Relaxed structures: Ti3MoRh2

Films of Ti3MoRh2 with (10-10) faces were cut to different thicknesses. Each has the bulk's composition, and bare surfaces. Indices refer to the conventional cell of the ordered crystal (P-3m1). On the cubic axes of the simpler crystal in which Mo and Rh aren't told apart, (10-10) is of the type {211}. The in-plane lattice was held at the bulk's, and all atoms relaxed.

The (10-10) surface of Ti3MoRh2 (P-3m1), 3.8 Å film, relaxed in r2SCAN:
12
Lattice="4.3857 0 0 0 10.7146 0 0 0 15.5155" pbc="T T F"
Ti 0 6.409 6.605
Mo 0 8.995 6.644
Ti 0 0.948 6.673
Rh 0 3.676 6.692
Ti 2.193 2.75 7.608
Rh 2.193 0 7.758
Rh 2.193 5.357 7.758
Ti 2.193 7.965 7.908
Rh 0 7.039 8.823
Ti 0 9.767 8.843
Mo 0 1.719 8.872
Ti 0 4.305 8.91

The (10-10) surface of Ti3MoRh2 (P-3m1), 3.8 Å film, relaxed in PBEsol:
12
Lattice="4.3547 0 0 0 10.6398 0 0 0 15.5155" pbc="T T F"
Ti 0 6.359 6.601
Ti 0 0.933 6.664
Rh 0 3.654 6.698
Mo 0 8.931 6.665
Ti 2.177 2.727 7.607
Rh 2.177 0 7.758
Rh 2.177 5.32 7.758
Ti 2.177 7.912 7.908
Rh 0 6.986 8.818
Mo 0 1.709 8.851
Ti 0 4.281 8.914
Ti 0 9.707 8.852

The (10-10) surface of Ti3MoRh2 (P-3m1), 7.5 Å film, relaxed in r2SCAN:
24
Lattice="4.3857 0 0 0 10.7146 0 0 0 19.2887" pbc="T T F"
Ti 0 0.941 6.637
Ti 0 6.534 6.56
Mo 0 8.81 6.596
Rh 0 3.609 6.71
Ti 2.193 2.757 7.598
Rh 2.193 0.047 7.717
Rh 2.193 5.526 7.82
Ti 2.193 8.101 7.794
Mo 0 1.776 8.947
Ti 0 4.487 8.947
Rh 0 7.159 9.116
Ti 0 9.791 9.058
Ti 2.193 0.923 10.231
Rh 2.193 3.556 10.173
Ti 2.193 6.228 10.341
Mo 2.193 8.939 10.342
Ti 0 2.614 11.494
Rh 0 5.189 11.469
Rh 0 10.668 11.571
Ti 0 7.957 11.691
Rh 2.193 7.106 12.579
Mo 2.193 1.905 12.693
Ti 2.193 4.181 12.728
Ti 2.193 9.773 12.651

The (10-10) surface of Ti3MoRh2 (P-3m1), 7.5 Å film, relaxed in PBEsol:
24
Lattice="4.3547 0 0 0 10.6398 0 0 0 19.2887" pbc="T T F"
Ti 0 6.474 6.577
Mo 0 8.773 6.637
Ti 0 0.94 6.652
Rh 0 3.609 6.734
Ti 2.177 2.74 7.62
Rh 2.177 0.055 7.726
Rh 2.177 5.48 7.811
Ti 2.177 8.053 7.798
Mo 0 1.768 8.955
Ti 0 4.454 8.968
Rh 0 7.105 9.111
Ti 0 9.731 9.058
Ti 2.177 0.909 10.231
Rh 2.177 3.535 10.177
Ti 2.177 6.185 10.321
Mo 2.177 8.872 10.334
Ti 0 2.586 11.491
Rh 0 5.16 11.478
Rh 0 10.584 11.562
Ti 0 7.9 11.668
Rh 2.177 7.031 12.554
Ti 2.177 9.7 12.637
Mo 2.177 1.867 12.652
Ti 2.177 4.166 12.712

The (10-10) surface of Ti3MoRh2 (P-3m1), 11.3 Å film, relaxed in r2SCAN:
36
Lattice="4.3857 0 0 0 10.7146 0 0 0 23.0619" pbc="T T F"
Ti 0 6.497 6.527
Ti 0 0.947 6.647
Mo 0 8.803 6.582
Rh 0 3.595 6.713
Ti 2.193 2.743 7.639
Rh 2.193 0.044 7.717
Ti 2.193 8.091 7.749
Rh 2.193 5.504 7.796
Ti 0 4.476 8.925
Mo 0 1.779 8.972
Ti 0 9.762 9.01
Rh 0 7.112 9.062
Ti 2.193 0.866 10.236
Rh 2.193 3.609 10.219
Ti 2.193 6.285 10.262
Mo 2.193 8.887 10.305
Rh 0 0 11.531
Ti 0 2.642 11.467
Rh 0 5.357 11.531
Ti 0 8.072 11.595
Mo 2.193 1.828 12.757
Ti 2.193 4.43 12.8
Rh 2.193 7.106 12.843
Ti 2.193 9.848 12.826
Rh 0 3.602 14
Ti 0 0.953 14.052
Ti 0 6.239 14.137
Mo 0 8.935 14.09
Ti 2.193 2.623 15.313
Rh 2.193 5.211 15.266
Rh 2.193 10.671 15.345
Ti 2.193 7.971 15.423
Rh 0 7.119 16.349
Ti 0 9.767 16.415
Mo 0 1.912 16.479
Ti 0 4.217 16.535

The (10-10) surface of Ti3MoRh2 (P-3m1), 11.3 Å film, relaxed in PBEsol:
36
Lattice="4.3547 0 0 0 10.6398 0 0 0 23.0619" pbc="T T F"
Ti 0 6.444 6.559
Mo 0 8.771 6.635
Ti 0 0.94 6.673
Rh 0 3.595 6.75
Rh 2.177 0.05 7.74
Ti 2.177 2.726 7.675
Rh 2.177 5.461 7.803
Ti 2.177 8.041 7.772
Mo 0 1.769 8.99
Ti 0 4.445 8.959
Ti 0 9.7 9.027
Rh 0 7.062 9.07
Ti 2.177 0.861 10.245
Rh 2.177 3.582 10.228
Ti 2.177 6.244 10.272
Mo 2.177 8.825 10.312
Rh 0 0 11.531
Ti 0 2.62 11.47
Rh 0 5.32 11.531
Ti 0 8.02 11.591
Mo 2.177 1.814 12.75
Ti 2.177 4.396 12.79
Rh 2.177 7.058 12.834
Ti 2.177 9.779 12.817
Ti 0 0.939 14.035
Rh 0 3.577 13.992
Ti 0 6.195 14.103
Mo 0 8.871 14.072
Ti 2.177 2.599 15.289
Rh 2.177 5.179 15.259
Rh 2.177 10.59 15.322
Ti 2.177 7.914 15.387
Rh 0 7.045 16.312
Mo 0 1.869 16.427
Ti 0 9.7 16.389
Ti 0 4.195 16.503
